Relaxed point defects in Ir2SbAsS2 (R3)

Each is one defect in a periodic cell, named by the atoms that it adds and removes. Nearby atoms may have rearranged, and its site needn't be the most stable one. Unless it was free, the lattice is the bulk crystal's, which may come from another functional.

Ir in place of one As atom (As15Ir33S32Sb16, charge -2), loosely relaxed in r2SCAN+rVV10:
96
Lattice="-8.3826 -4.8397 6.8461 0 9.6794 6.8461 -8.3826 4.8397 -6.8461" pbc="T T T"
Ir -8.337 2.408 -3.364
Ir -10.515 6.01 -3.367
Ir -6.3 6.099 -3.358
S -8.383 4.835 -2.952
As -10.488 2.38 -2.129
As -5.197 4.251 -2.122
As -9.468 7.893 -2.126
S -7.193 1.723 -1.354
S -11.676 5.363 -1.355
S -6.286 7.428 -1.351
Sb -8.385 4.837 -0.505
Ir -12.486 0.089 -0.018
Ir -4.104 0.096 -0.014
Ir -14.625 3.493 -0.023
Ir -6.25 3.513 -0.015
Ir -10.601 3.655 -0.026
Ir -2.227 3.653 -0.019
Ir -8.302 7.349 -0.015
Ir -10.435 10.761 -0.019
Ir -6.418 10.916 -0.023
S -12.571 2.419 0.573
S -4.194 2.423 0.576
S -8.383 9.676 0.576
Sb -14.664 -0.056 1.292
Sb -6.284 -0.061 1.305
Sb -9.384 1.849 1.299
Sb -0.996 1.849 1.288
Sb -13.673 5.458 1.296
Sb -5.289 5.468 1.301
Sb -10.478 7.199 1.3
Sb -5.194 9.112 1.299
Sb -9.479 12.726 1.286
S -11.5 -0.597 2.14
S -3.112 -0.607 2.13
S -15.731 2.999 2.137
S -7.353 3.007 2.133
S -10.493 4.854 2.141
S -2.113 4.862 2.141
S -7.309 6.655 2.137
S -11.533 10.259 2.136
S -6.305 12.12 2.135
As -12.578 2.42 2.971
As -4.189 2.419 2.969
As -8.383 9.679 2.971
Ir -8.371 4.843 3.402
Ir -8.345 -2.324 3.524
Ir -10.521 1.193 3.493
Ir -6.296 1.272 3.491
Ir -12.524 4.823 3.489
Ir -4.149 4.823 3.489
Ir -14.644 8.404 3.477
Ir -6.333 8.433 3.487
Ir -10.48 8.51 3.492
Ir -2.159 8.491 3.486
S -8.382 0.058 3.911
S -12.547 7.241 3.904
S -4.211 7.25 3.909
As -10.49 -2.447 4.722
As -5.203 -0.59 4.722
As -9.454 3.066 4.737
As -14.676 4.803 4.723
As -6.301 4.801 4.735
As -9.382 6.658 4.742
As -1.012 6.668 4.718
As -13.647 10.31 4.714
As -5.273 10.315 4.728
S -7.195 -3.125 5.479
S -11.675 0.53 5.499
S -6.279 2.586 5.497
S -11.375 4.146 5.503
S -3.006 4.143 5.49
S -15.865 7.788 5.477
S -7.481 7.781 5.507
S -10.466 9.841 5.495
S -2.09 9.851 5.492
Sb -12.573 7.254 6.343
Sb -8.38 -0.011 6.355
Sb -4.188 7.262 6.354
Ir -12.575 2.419 6.694
Ir -4.192 2.411 6.689
Ir -8.386 9.674 6.694
Ir -8.293 2.495 6.824
Ir -10.442 5.927 6.849
Ir -6.395 6.079 6.817
S -8.363 4.817 7.5
Sb -10.473 2.364 8.142
Sb -5.183 4.267 8.135
Sb -9.479 7.895 8.164
S -7.299 1.808 8.984
S -11.544 5.418 8.991
S -6.312 7.276 9.006
Ir -8.373 4.882 9.767
Ir -8.381 -0.001 10.25
Ir -4.188 7.27 10.244
Ir -12.577 7.265 10.255
Ir -8.377 4.837 13.527

Ir in place of one As atom (As15Ir33S32Sb16, charge +3, atomic moments summing to 0.9 μB), loosely relaxed in r2SCAN+rVV10:
96
Lattice="-8.3826 -4.8397 6.8461 0 9.6794 6.8461 -8.3826 4.8397 -6.8461" pbc="T T T"
Ir -10.525 6.017 -3.358
Ir -8.352 2.387 -3.344
Ir -6.297 6.106 -3.345
S -8.404 4.846 -2.95
Ir -10.494 2.212 -2.066
As -5.184 4.251 -2.112
As -9.464 7.91 -2.117
S -11.678 5.361 -1.363
S -7.146 1.717 -1.34
S -6.275 7.439 -1.349
Sb -8.365 4.856 -0.502
Ir -12.479 0.121 -0.021
Ir -4.091 0.091 -0.025
Ir -14.638 3.502 -0.01
Ir -6.249 3.499 -0.011
Ir -10.6 3.621 -0.032
Ir -2.224 3.665 -0.014
Ir -8.292 7.358 -0.005
Ir -10.43 10.755 -0.011
Ir -6.415 10.926 -0.005
S -12.606 2.427 0.609
S -4.184 2.423 0.567
S -8.373 9.673 0.572
Sb -14.674 -0.053 1.314
Sb -6.263 -0.056 1.303
Sb -9.363 1.842 1.328
Sb -0.996 1.863 1.299
Sb -13.69 5.471 1.302
Sb -5.289 5.472 1.295
Sb -10.478 7.184 1.279
Sb -5.18 9.112 1.296
Sb -9.485 12.731 1.278
S -11.496 -0.606 2.143
S -3.105 -0.598 2.147
S -15.73 3.006 2.147
S -7.337 2.999 2.142
S -10.49 4.856 2.144
S -2.115 4.87 2.142
S -7.295 6.652 2.143
S -11.534 10.235 2.116
S -6.304 12.121 2.141
As -12.572 2.42 2.994
As -4.196 2.428 2.962
As -8.354 9.654 2.953
Ir -8.38 4.833 3.389
Ir -8.329 -2.438 3.485
Ir -10.521 1.172 3.493
Ir -6.305 1.262 3.483
Ir -12.526 4.826 3.487
Ir -4.144 4.825 3.487
Ir -14.712 8.427 3.487
Ir -6.311 8.428 3.487
Ir -10.477 8.514 3.48
Ir -2.109 8.523 3.493
S -8.386 -0.003 3.903
S -12.57 7.255 3.892
S -4.188 7.253 3.893
As -10.484 -2.453 4.723
As -5.213 -0.585 4.737
As -9.464 3.058 4.73
As -14.681 4.811 4.728
As -6.301 4.802 4.726
As -9.377 6.656 4.727
As -1.001 6.672 4.724
As -13.695 10.309 4.721
As -5.249 10.304 4.712
S -7.207 -3.113 5.499
S -11.671 0.531 5.5
S -6.279 2.59 5.495
S -11.384 4.141 5.495
S -3.008 4.144 5.493
S -15.87 7.787 5.495
S -7.473 7.777 5.493
S -10.48 9.825 5.497
S -2.077 9.857 5.496
Sb -8.387 0.004 6.345
Sb -4.183 7.249 6.334
Sb -12.571 7.256 6.34
Ir -12.571 2.42 6.688
Ir -4.2 2.419 6.684
Ir -8.375 9.692 6.662
Ir -8.295 2.514 6.834
Ir -10.436 5.93 6.831
Ir -6.412 6.082 6.835
S -8.383 4.835 7.421
Sb -10.471 2.368 8.147
Sb -5.205 4.264 8.143
Sb -9.48 7.888 8.141
S -7.311 1.819 8.986
S -11.532 5.418 8.985
S -6.311 7.282 8.988
As -8.384 4.836 9.811
Ir -8.384 0.006 10.241
Ir -12.569 7.262 10.24
Ir -4.189 7.251 10.254
Ir -8.375 4.844 13.54

Ir in place of one As atom (As15Ir33S32Sb16, charge +1, atomic moments summing to 0.9 μB), loosely relaxed in r2SCAN+rVV10:
96
Lattice="-8.3826 -4.8397 6.8461 0 9.6794 6.8461 -8.3826 4.8397 -6.8461" pbc="T T T"
Ir -10.522 6.009 -3.356
Ir -6.298 6.104 -3.353
S -8.396 4.832 -2.947
Ir -10.514 2.289 -2.071
As -5.188 4.252 -2.119
As -9.464 7.893 -2.115
S -7.158 1.722 -1.353
S -11.681 5.356 -1.353
S -6.276 7.432 -1.349
Sb -8.366 4.841 -0.503
Ir -12.5 0.1 -0.026
Ir -4.098 0.088 -0.02
Ir -14.637 3.505 -0.008
Ir -6.238 3.503 -0.015
Ir -10.588 3.663 0.031
Ir -2.22 3.659 -0.012
Ir -8.292 7.352 -0.006
Ir -10.435 10.757 -0.014
Ir -6.411 10.92 -0.01
S -12.584 2.425 0.59
S -4.185 2.415 0.573
S -8.375 9.674 0.573
Sb -14.672 -0.054 1.304
Sb -6.273 -0.052 1.298
Sb -9.361 1.845 1.322
Sb -0.999 1.851 1.302
Sb -13.68 5.466 1.304
Sb -5.286 5.466 1.299
Sb -10.473 7.191 1.29
Sb -5.183 9.111 1.297
Sb -9.479 12.724 1.287
S -11.5 -0.602 2.132
S -3.108 -0.605 2.139
S -15.733 2.999 2.144
S -7.336 3.003 2.145
S -2.108 4.863 2.141
S -7.297 6.648 2.142
S -11.536 10.243 2.123
S -6.296 12.128 2.132
S -10.486 4.866 2.164
As -12.577 2.418 2.978
As -4.19 2.418 2.967
As -8.36 9.66 2.962
Ir -8.378 4.837 3.408
Ir -8.335 -2.435 3.478
Ir -10.521 1.172 3.489
Ir -6.299 1.262 3.485
Ir -12.523 4.822 3.491
Ir -4.135 4.82 3.485
Ir -14.717 8.427 3.484
Ir -6.314 8.425 3.484
Ir -10.478 8.525 3.479
Ir -2.104 8.521 3.487
Ir -8.319 12.046 3.476
S -8.385 -0.001 3.899
S -12.574 7.259 3.895
S -4.184 7.253 3.894
As -10.486 -2.456 4.723
As -5.208 -0.594 4.734
As -9.466 3.053 4.733
As -14.679 4.802 4.729
As -6.289 4.797 4.727
As -9.382 6.673 4.733
As -1.004 6.669 4.727
As -13.692 10.309 4.717
As -5.257 10.306 4.718
S -7.209 -3.115 5.497
S -11.675 0.528 5.499
S -6.275 2.588 5.497
S -11.384 4.14 5.5
S -3.003 4.136 5.496
S -15.871 7.784 5.496
S -7.474 7.78 5.496
S -10.48 9.895 5.496
S -2.085 9.854 5.494
Sb -8.384 -0.001 6.341
Sb -12.572 7.257 6.338
Sb -4.185 7.252 6.335
Ir -12.573 2.418 6.695
Ir -4.195 2.416 6.693
Ir -8.372 9.693 6.667
Ir -8.294 2.511 6.835
Ir -10.437 5.929 6.832
Ir -6.408 6.074 6.834
S -8.382 4.837 7.421
Sb -10.471 2.364 8.143
Sb -5.198 4.262 8.145
Sb -9.485 7.897 8.132
S -7.309 1.81 8.987
S -11.534 5.419 8.985
S -6.319 7.288 8.976
As -8.385 4.838 9.812
Ir -8.384 -0.002 10.249
Ir -4.223 7.244 10.226
Ir -12.571 7.261 10.241
Ir -8.385 4.84 13.537

Ir in place of one As atom (As15Ir33S32Sb16, charge -1, atomic moments summing to 0.8 μB), loosely relaxed in r2SCAN+rVV10:
96
Lattice="-8.3826 -4.8397 6.8461 0 9.6794 6.8461 -8.3826 4.8397 -6.8461" pbc="T T T"
Ir -8.332 2.406 -3.362
Ir -10.519 6.019 -3.363
Ir -6.296 6.101 -3.359
S -8.385 4.841 -2.956
As -10.486 2.383 -2.125
As -5.195 4.25 -2.118
As -9.464 7.898 -2.122
S -7.193 1.718 -1.353
S -11.679 5.366 -1.353
S -6.275 7.435 -1.352
Sb -8.381 4.836 -0.512
Ir -12.481 0.093 -0.017
Ir -4.099 0.096 -0.015
Ir -14.628 3.496 -0.016
Ir -6.251 3.504 -0.013
Ir -10.602 3.659 -0.015
Ir -2.225 3.661 -0.011
Ir -8.296 7.348 -0.017
Ir -10.438 10.758 -0.013
Ir -6.414 10.92 -0.011
S -12.571 2.418 0.572
S -4.192 2.42 0.572
S -8.381 9.674 0.574
Sb -6.277 -0.054 1.3
Sb -14.66 -0.049 1.291
Sb -9.383 1.852 1.299
Sb -1 1.853 1.293
Sb -13.678 5.463 1.299
Sb -5.296 5.464 1.301
Sb -10.472 7.205 1.296
Sb -5.19 9.113 1.302
Sb -9.484 12.724 1.292
S -11.496 -0.6 2.14
S -3.11 -0.602 2.134
S -15.73 2.994 2.137
S -7.348 3 2.141
S -10.494 4.866 2.139
S -2.115 4.869 2.14
S -7.308 6.654 2.14
S -11.535 10.254 2.139
S -6.305 12.131 2.135
As -12.575 2.419 2.969
As -4.193 2.419 2.966
As -8.381 9.682 2.964
Ir -8.383 4.84 3.401
Ir -8.339 -2.367 3.507
Ir -10.517 1.187 3.489
Ir -6.297 1.268 3.492
Ir -12.52 4.819 3.488
Ir -4.146 4.818 3.489
Ir -14.644 8.412 3.495
Ir -6.335 8.433 3.487
Ir -10.476 8.515 3.489
Ir -2.164 8.488 3.498
S -8.383 0.032 3.897
S -12.548 7.245 3.901
S -4.215 7.245 3.902
As -10.49 -2.445 4.725
As -5.199 -0.593 4.727
As -9.462 3.061 4.737
As -14.679 4.807 4.725
As -6.301 4.804 4.732
As -9.383 6.661 4.741
As -1.009 6.666 4.726
As -13.648 10.316 4.725
As -5.271 10.312 4.728
S -7.197 -3.127 5.488
S -11.676 0.53 5.496
S -6.28 2.595 5.499
S -11.383 4.14 5.503
S -3.004 4.138 5.493
S -15.871 7.792 5.489
S -7.485 7.782 5.505
S -10.464 9.85 5.493
S -2.082 9.859 5.49
Sb -8.38 -0.009 6.339
Sb -12.572 7.259 6.34
Sb -4.186 7.261 6.341
Ir -12.575 2.416 6.701
Ir -4.193 2.417 6.694
Ir -8.384 9.678 6.699
Ir -8.294 2.492 6.824
Ir -10.45 5.926 6.837
Ir -6.4 6.081 6.829
S -8.376 4.822 7.463
Sb -10.471 2.37 8.145
Sb -5.188 4.267 8.144
Sb -9.483 7.886 8.152
S -7.298 1.819 8.99
S -11.538 5.415 8.993
S -6.308 7.287 8.997
Ir -8.383 4.846 9.746
Ir -8.381 0 10.243
Ir -12.577 7.26 10.248
Ir -4.189 7.263 10.242
Ir -8.383 4.839 13.541

Ir in place of one S atom (As16Ir33S31Sb16, charge +1, atomic moments summing to 1.9 μB), loosely relaxed in r2SCAN+rVV10:
96
Lattice="-8.3826 -4.8397 6.8461 0 9.6794 6.8461 -8.3826 4.8397 -6.8461" pbc="T T T"
Ir -8.317 2.391 -3.371
Ir -10.521 6.008 -3.359
Ir -6.3 6.105 -3.347
S -8.383 4.84 -2.95
As -10.498 2.495 -2.149
As -5.193 4.25 -2.112
As -9.466 7.889 -2.119
S -7.158 1.718 -1.34
S -11.682 5.372 -1.347
S -6.275 7.431 -1.346
Sb -8.372 4.84 -0.504
Ir -12.488 0.099 0.014
Ir -4.094 0.088 -0.016
Ir -14.636 3.504 -0.005
Ir -6.244 3.5 -0.009
Ir -10.601 3.684 0.016
Ir -2.223 3.658 -0.008
Ir -8.288 7.35 -0.019
Ir -10.439 10.758 -0.014
Ir -6.409 10.915 -0.004
S -12.597 2.424 0.604
S -4.188 2.416 0.578
S -8.379 9.673 0.568
Sb -14.697 -0.056 1.318
Sb -6.251 -0.053 1.318
Sb -9.385 1.848 1.303
Sb -1.004 1.85 1.301
Sb -13.681 5.468 1.304
Sb -5.288 5.465 1.302
Sb -10.474 7.185 1.257
Sb -5.186 9.103 1.303
Sb -9.485 12.721 1.294
S -3.115 -0.602 2.134
S -15.736 2.999 2.146
S -7.344 2.996 2.142
S -2.107 4.863 2.143
S -7.302 6.645 2.139
S -11.543 10.245 2.115
S -6.298 12.116 2.138
S -11.504 -0.614 2.158
S -10.489 4.866 2.153
As -12.577 2.418 2.984
As -4.19 2.421 2.973
As -8.373 9.663 2.967
Ir -8.385 4.83 3.404
Ir -8.329 -2.443 3.484
Ir -10.523 1.162 3.487
Ir -6.296 1.266 3.493
Ir -12.52 4.821 3.492
Ir -4.136 4.821 3.488
Ir -14.709 8.424 3.49
Ir -6.323 8.422 3.491
Ir -10.501 8.493 3.47
Ir -2.105 8.521 3.49
S -8.384 -0.004 3.899
S -12.585 7.241 3.891
S -4.188 7.255 3.896
As -10.483 -2.462 4.731
As -5.207 -0.587 4.735
As -9.467 3.046 4.728
As -14.676 4.796 4.73
As -6.292 4.793 4.727
As -9.383 6.655 4.736
As -1.005 6.668 4.729
As -13.672 10.315 4.727
As -5.261 10.304 4.725
Ir -10.467 9.977 5.448
S -7.206 -3.117 5.502
S -11.676 0.525 5.502
S -6.284 2.59 5.499
S -11.383 4.133 5.501
S -3.003 4.138 5.496
S -15.871 7.779 5.501
S -7.466 7.772 5.501
S -2.085 9.85 5.496
Sb -8.386 -0.005 6.341
Sb -12.567 7.249 6.34
Sb -4.187 7.254 6.338
Ir -12.574 2.417 6.694
Ir -4.204 2.415 6.684
Ir -8.357 9.671 6.68
Ir -8.299 2.508 6.834
Ir -10.436 5.921 6.837
Ir -6.41 6.074 6.838
S -8.378 4.829 7.424
Sb -10.474 2.362 8.148
Sb -5.198 4.259 8.145
Sb -9.488 7.881 8.144
S -7.312 1.81 8.988
S -11.537 5.413 8.991
S -6.311 7.281 8.987
As -8.382 4.834 9.818
Ir -4.221 7.268 10.239
Ir -8.384 -0.002 10.255
Ir -12.571 7.257 10.251
Ir -8.391 4.837 13.539

Ir in place of one S atom (As16Ir33S31Sb16, charge +3), loosely relaxed in r2SCAN+rVV10:
96
Lattice="-8.3826 -4.8397 6.8461 0 9.6794 6.8461 -8.3826 4.8397 -6.8461" pbc="T T T"
Ir -8.323 2.374 -3.355
Ir -10.521 6.007 -3.356
Ir -6.304 6.103 -3.344
S -8.387 4.835 -2.949
As -10.506 2.504 -2.137
As -5.19 4.251 -2.11
As -9.465 7.896 -2.118
S -11.687 5.377 -1.351
S -7.14 1.723 -1.33
S -6.278 7.428 -1.347
Sb -8.367 4.851 -0.5
Ir -12.444 0.116 -0.005
Ir -4.091 0.089 -0.014
Ir -14.639 3.497 -0.004
Ir -6.244 3.498 -0.003
Ir -10.606 3.7 0.015
Ir -2.223 3.66 -0.009
Ir -8.284 7.358 -0.013
Ir -10.437 10.751 -0.009
Ir -6.413 10.917 0.002
S -12.611 2.43 0.615
S -4.186 2.419 0.577
S -8.377 9.676 0.57
Sb -10.477 7.192 1.247
Sb -14.687 -0.053 1.311
Sb -6.256 -0.047 1.311
Sb -9.39 1.862 1.302
Sb -1.003 1.851 1.302
Sb -13.688 5.468 1.301
Sb -5.287 5.467 1.301
Sb -5.184 9.098 1.297
Sb -9.484 12.72 1.293
S -3.115 -0.602 2.139
S -15.738 2.998 2.149
S -7.347 2.995 2.142
S -2.109 4.862 2.142
S -7.296 6.648 2.144
S -11.543 10.241 2.116
S -6.304 12.118 2.142
S -11.504 -0.611 2.154
S -10.489 4.871 2.155
As -12.58 2.418 2.993
As -4.192 2.42 2.971
As -8.358 9.653 2.958
Ir -8.383 4.828 3.402
Ir -8.327 -2.444 3.485
Ir -10.526 1.16 3.481
Ir -6.305 1.268 3.489
Ir -12.522 4.829 3.497
Ir -4.136 4.82 3.487
Ir -14.706 8.422 3.49
Ir -6.315 8.424 3.498
Ir -10.503 8.491 3.496
Ir -2.106 8.518 3.492
S -8.389 -0.002 3.899
S -12.583 7.244 3.887
S -4.184 7.251 3.899
As -10.485 -2.467 4.732
As -5.217 -0.583 4.733
As -9.463 3.045 4.731
As -14.681 4.796 4.732
As -6.29 4.788 4.725
As -9.382 6.644 4.742
As -1.004 6.665 4.732
As -13.685 10.318 4.717
As -5.247 10.303 4.726
Ir -10.466 9.979 5.434
S -7.212 -3.119 5.504
S -11.673 0.523 5.501
S -6.28 2.585 5.496
S -11.39 4.124 5.499
S -3.005 4.142 5.494
S -15.872 7.779 5.499
S -7.452 7.772 5.501
S -2.082 9.844 5.501
Sb -8.385 -0.003 6.341
Sb -12.572 7.243 6.345
Sb -4.181 7.251 6.34
Ir -8.39 9.67 6.629
Ir -12.571 2.413 6.688
Ir -4.209 2.418 6.678
Ir -8.294 2.509 6.835
Ir -10.432 5.913 6.837
Ir -6.415 6.077 6.838
S -8.373 4.82 7.424
Sb -10.472 2.357 8.149
Sb -5.201 4.26 8.146
Sb -9.486 7.871 8.149
S -7.313 1.811 8.988
S -11.535 5.405 8.995
S -6.314 7.285 8.986
As -8.386 4.831 9.822
Ir -8.385 -0.001 10.25
Ir -12.569 7.259 10.243
Ir -4.227 7.27 10.239
Ir -8.387 4.837 13.54

Ir in place of one S atom (As16Ir33S31Sb16, charge +5), relaxed in r2SCAN+rVV10:
96
Lattice="-8.3826 -4.8397 6.8461 0 9.6794 6.8461 -8.3826 4.8397 -6.8461" pbc="T T T"
Ir -8.383 4.849 -3.728
Ir -8.285 2.41 -3.273
Ir -10.551 5.987 -3.268
Ir -6.318 6.124 -3.259
As -10.512 2.352 -2.116
As -5.154 4.227 -2.113
As -9.478 7.934 -2.113
S -7.193 1.612 -1.358
S -11.762 5.43 -1.355
S -6.177 7.477 -1.352
Sb -8.375 4.838 -0.909
Ir -6.283 3.487 -0.097
Ir -10.596 3.701 -0.099
Ir -8.262 7.33 -0.1
Ir -12.453 0.105 -0.002
Ir -4.092 0.074 0.006
Ir -14.653 3.501 0.004
Ir -2.251 3.682 -0.007
Ir -10.447 10.732 -0.002
Ir -6.402 10.936 0.003
S -4.222 2.409 0.569
S -12.556 2.451 0.572
S -8.363 9.647 0.57
Sb -14.586 -0.096 1.307
Sb -6.302 -0.082 1.295
Sb -9.399 1.87 1.268
Sb -1.009 1.934 1.309
Sb -5.3 5.442 1.267
Sb -13.689 5.494 1.297
Sb -10.447 7.209 1.267
Sb -5.162 9.102 1.303
Sb -9.554 12.677 1.308
S -7.374 3.014 2.09
S -10.467 4.881 2.09
S -7.306 6.621 2.092
S -6.243 12.083 2.146
S -11.47 -0.614 2.152
S -3.172 -0.634 2.158
S -15.725 3.059 2.157
S -2.116 4.892 2.154
S -11.559 10.239 2.15
As -4.269 2.426 2.94
As -12.532 2.478 2.941
As -8.354 9.614 2.94
Ir -8.385 4.842 3.366
Ir -8.335 -2.44 3.507
Ir -10.524 1.18 3.481
Ir -6.336 1.259 3.472
Ir -4.144 4.811 3.482
Ir -12.509 4.854 3.469
Ir -14.713 8.436 3.511
Ir -6.306 8.403 3.473
Ir -10.482 8.524 3.486
Ir -2.098 8.522 3.515
S -8.401 0.014 3.891
S -4.193 7.234 3.889
S -12.556 7.264 3.887
As -10.477 -2.467 4.741
As -5.251 -0.593 4.721
As -9.458 3.072 4.72
As -14.656 4.847 4.714
As -6.313 4.799 4.717
As -9.383 6.654 4.723
As -1.005 6.674 4.747
As -13.66 10.313 4.744
As -5.237 10.265 4.718
S -7.201 -3.124 5.535
S -11.646 0.529 5.496
S -6.295 2.603 5.496
S -11.367 4.152 5.491
S -3.024 4.159 5.499
S -15.865 7.792 5.535
S -7.482 7.763 5.491
S -10.473 9.826 5.496
S -2.078 9.842 5.536
Sb -8.397 0.018 6.338
Sb -4.206 7.235 6.338
Sb -12.547 7.264 6.336
Ir -12.556 2.417 6.678
Ir -4.201 2.439 6.681
Ir -8.398 9.663 6.675
Ir -8.294 2.526 6.838
Ir -10.432 5.915 6.843
Ir -6.428 6.071 6.841
S -8.384 4.84 7.429
Sb -10.465 2.383 8.156
Sb -5.209 4.267 8.158
Sb -9.475 7.873 8.151
S -7.313 1.837 8.998
S -11.515 5.406 9.001
S -6.32 7.272 9.001
As -8.382 4.837 9.837
Ir -8.381 0.018 10.248
Ir -12.554 7.242 10.246
Ir -4.213 7.253 10.248
Ir -8.382 4.84 13.663

Ir in place of one S atom (As16Ir33S31Sb16, charge +2, atomic moments summing to 1 μB), loosely relaxed in r2SCAN+rVV10:
96
Lattice="-8.3826 -4.8397 6.8461 0 9.6794 6.8461 -8.3826 4.8397 -6.8461" pbc="T T T"
Ir -8.322 2.375 -3.351
Ir -10.52 6.008 -3.358
Ir -6.305 6.101 -3.344
S -8.386 4.835 -2.946
As -10.526 2.499 -2.141
As -5.189 4.252 -2.112
As -9.465 7.894 -2.119
S -7.147 1.725 -1.338
S -11.684 5.379 -1.348
S -6.275 7.431 -1.347
Sb -8.367 4.847 -0.5
Ir -12.469 0.111 0.008
Ir -4.092 0.087 -0.015
Ir -14.64 3.5 -0.008
Ir -6.243 3.501 -0.006
Ir -10.603 3.7 0.015
Ir -2.224 3.66 -0.01
Ir -8.287 7.355 -0.015
Ir -10.437 10.754 -0.011
Ir -6.415 10.918 0.001
S -12.605 2.426 0.61
S -4.188 2.415 0.577
S -8.379 9.675 0.57
Sb -14.691 -0.056 1.314
Sb -6.255 -0.049 1.314
Sb -9.389 1.857 1.297
Sb -1.006 1.852 1.3
Sb -13.686 5.466 1.302
Sb -5.285 5.465 1.303
Sb -10.479 7.19 1.255
Sb -5.184 9.102 1.297
Sb -9.486 12.717 1.301
S -3.116 -0.602 2.138
S -15.737 2.996 2.147
S -7.346 2.994 2.14
S -2.107 4.863 2.141
S -7.297 6.649 2.142
S -11.539 10.244 2.117
S -6.306 12.117 2.144
S -11.502 -0.611 2.154
S -10.488 4.867 2.153
As -12.579 2.414 2.988
As -4.19 2.421 2.971
As -8.363 9.655 2.963
Ir -8.382 4.831 3.404
Ir -8.33 -2.442 3.481
Ir -10.521 1.16 3.481
Ir -6.301 1.269 3.493
Ir -12.522 4.818 3.49
Ir -4.135 4.82 3.489
Ir -14.709 8.422 3.492
Ir -6.314 8.425 3.497
Ir -10.491 8.494 3.487
Ir -2.103 8.521 3.492
S -8.386 -0.005 3.898
S -12.585 7.239 3.894
S -4.183 7.252 3.898
As -10.484 -2.464 4.729
As -5.212 -0.583 4.733
As -9.465 3.045 4.729
As -14.68 4.796 4.729
As -6.29 4.789 4.725
As -9.383 6.648 4.739
As -1.004 6.665 4.73
As -13.677 10.313 4.725
As -5.25 10.306 4.727
Ir -10.464 9.98 5.442
S -7.211 -3.121 5.502
S -11.674 0.525 5.5
S -6.281 2.588 5.498
S -11.387 4.128 5.496
S -3.002 4.141 5.495
S -15.874 7.781 5.501
S -7.45 7.77 5.506
S -2.082 9.847 5.5
Sb -8.386 -0.004 6.34
Sb -12.573 7.251 6.342
Sb -4.182 7.251 6.34
Ir -8.37 9.664 6.643
Ir -12.572 2.414 6.692
Ir -4.208 2.419 6.683
Ir -8.298 2.509 6.834
Ir -10.44 5.916 6.831
Ir -6.412 6.072 6.838
S -8.377 4.826 7.423
Sb -10.474 2.36 8.148
Sb -9.491 7.873 8.139
Sb -5.198 4.261 8.151
S -7.311 1.813 8.986
S -11.534 5.407 8.992
S -6.315 7.284 8.983
As -8.381 4.833 9.818
Ir -8.383 -0.002 10.247
Ir -12.57 7.259 10.244
Ir -4.227 7.273 10.24
Ir -8.39 4.835 13.545

Sb in place of one Ir atom (As16Ir31S32Sb17, charge +2), loosely relaxed in r2SCAN+rVV10:
96
Lattice="-8.3826 -4.8397 6.8461 0 9.6794 6.8461 -8.3826 4.8397 -6.8461" pbc="T T T"
Ir -8.333 2.405 -3.374
Ir -10.516 6.007 -3.374
Ir -6.305 6.1 -3.37
S -8.385 4.835 -2.968
As -10.487 2.391 -2.14
As -5.208 4.243 -2.139
As -9.457 7.882 -2.138
S -7.199 1.717 -1.367
S -11.679 5.368 -1.365
S -6.274 7.427 -1.364
Sb -8.383 4.835 -0.533
Ir -12.49 0.093 -0.018
Ir -4.108 0.095 -0.016
Ir -14.629 3.503 -0.015
Ir -6.248 3.491 -0.039
Ir -10.617 3.662 -0.037
Ir -2.225 3.653 -0.015
Ir -8.284 7.356 -0.04
Ir -10.436 10.759 -0.015
Ir -6.413 10.911 -0.014
S -12.582 2.412 0.559
S -4.185 2.411 0.559
S -8.382 9.682 0.558
Sb -14.671 -0.057 1.288
Sb -6.284 -0.068 1.292
Sb -9.412 1.84 1.285
Sb -0.994 1.842 1.287
Sb -5.274 5.443 1.287
Sb -13.687 5.472 1.293
Sb -10.464 7.229 1.285
Sb -5.18 9.111 1.294
Sb -9.485 12.731 1.287
S -7.288 2.892 2.041
S -10.611 4.859 2.046
S -7.248 6.758 2.043
S -11.515 -0.612 2.129
S -3.115 -0.608 2.131
S -15.732 2.997 2.133
S -2.098 4.852 2.133
S -11.534 10.271 2.134
S -6.304 12.124 2.132
As -12.594 2.408 2.955
As -4.175 2.405 2.956
As -8.379 9.697 2.956
Ir -8.328 -2.441 3.492
Ir -10.551 1.142 3.476
Ir -6.297 1.262 3.48
Ir -12.524 4.818 3.477
Sb -8.382 4.836 3.533
Ir -4.101 4.808 3.478
Ir -14.713 8.426 3.494
Ir -6.326 8.433 3.48
Ir -2.106 8.525 3.494
Ir -10.496 8.559 3.478
S -8.379 -0.014 3.898
S -12.583 7.256 3.898
S -4.186 7.266 3.9
As -10.489 -2.462 4.723
As -5.195 -0.593 4.725
As -14.68 4.797 4.722
As -1.002 6.668 4.727
As -13.661 10.314 4.725
As -5.276 10.316 4.724
As -9.58 2.881 4.843
As -6.093 4.78 4.841
As -9.474 6.85 4.844
S -7.191 -3.12 5.495
S -11.701 0.5 5.493
S -6.269 2.576 5.51
S -11.399 4.137 5.509
S -2.971 4.13 5.493
S -15.868 7.78 5.498
S -7.479 7.795 5.51
S -10.48 9.879 5.492
S -2.089 9.853 5.495
Sb -8.382 -0.02 6.346
Sb -12.587 7.261 6.346
Sb -4.176 7.267 6.347
Ir -12.577 2.41 6.691
Ir -4.186 2.418 6.692
Ir -8.389 9.681 6.689
Ir -8.305 2.496 6.864
Ir -10.446 5.936 6.866
Ir -6.394 6.074 6.866
S -8.381 4.835 7.455
Sb -10.487 2.353 8.168
Sb -5.175 4.259 8.17
Sb -9.486 7.902 8.168
S -7.311 1.811 8.992
S -11.538 5.418 8.992
S -6.3 7.28 8.991
As -8.381 4.836 9.835
Ir -8.382 -0.004 10.242
Ir -12.578 7.256 10.238
Ir -4.193 7.26 10.239
Ir -8.383 4.836 13.526
